Relaxed crystal structures

Hf7SiO16 (P1), relaxed in SCAN:
{"group": "P1", "cell": {"a": 7.293, "b": 7.319, "c": 10.078, "alpha": 84.32, "beta": 84.23, "gamma": 86.51}, "sites": [["Hf", "1a", 0, 0, 0], ["Hf", "1a", 0.0007, 0.0204, 0.49], ["Hf", "1a", 0.1681, 0.2599, 0.2168], ["Hf", "1a", 0.189, 0.2382, 0.7359], ["Hf", "1a", 0.2025, 0.728, 0.2279], ["Hf", "1a", 0.2246, 0.708, 0.7066], ["Hf", "1a", 0.459, 0.0565, 0.4989], ["Hf", "1a", 0.4907, 0.4976, 0.9875], ["Hf", "1a", 0.6572, 0.7793, 0.2147], ["Hf", "1a", 0.6736, 0.7594, 0.7248], ["Hf", "1a", 0.6995, 0.2368, 0.2253], ["Hf", "1a", 0.716, 0.2227, 0.7216], ["Hf", "1a", 0.9444, 0.539, 0.4891], ["Hf", "1a", 0.9685, 0.5504, 0.9846], ["Si", "1a", 0.4896, 0.0562, 0.9843], ["Si", "1a", 0.5105, 0.5347, 0.4741], ["O", "1a", 0.0388, 0.7941, 0.3957], ["O", "1a", 0.0597, 0.7927, 0.8822], ["O", "1a", 0.1138, 0.4784, 0.3276], ["O", "1a", 0.1321, 0.9945, 0.1676], ["O", "1a", 0.1447, 0.4655, 0.8291], ["O", "1a", 0.1906, 0.9846, 0.6323], ["O", "1a", 0.2321, 0.5253, 0.0869], ["O", "1a", 0.2466, 0.1111, 0.3881], ["O", "1a", 0.2726, 0.0889, 0.9182], ["O", "1a", 0.2957, 0.5083, 0.5717], ["O", "1a", 0.4188, 0.675, 0.339], ["O", "1a", 0.4287, 0.6696, 0.8279], ["O", "1a", 0.4331, 0.2147, 0.1204], ["O", "1a", 0.45, 0.8391, 0.0844], ["O", "1a", 0.4521, 0.1922, 0.6634], ["O", "1a", 0.4827, 0.7837, 0.5797], ["O", "1a", 0.5392, 0.3261, 0.4039], ["O", "1a", 0.5599, 0.2719, 0.8969], ["O", "1a", 0.6234, 0.9629, 0.8502], ["O", "1a", 0.6232, 0.9903, 0.3326], ["O", "1a", 0.6525, 0.5064, 0.1386], ["O", "1a", 0.6643, 0.4808, 0.6118], ["O", "1a", 0.7218, 0.0319, 0.0815], ["O", "1a", 0.7234, 0.6141, 0.3887], ["O", "1a", 0.744, 0.0128, 0.5958], ["O", "1a", 0.7488, 0.5741, 0.8807], ["O", "1a", 0.9092, 0.1995, 0.3424], ["O", "1a", 0.9294, 0.7362, 0.1294], ["O", "1a", 0.9357, 0.1635, 0.8362], ["O", "1a", 0.9486, 0.7051, 0.6417], ["O", "1a", 0.9549, 0.2917, 0.0891], ["O", "1a", 0.9815, 0.2857, 0.5969]]}
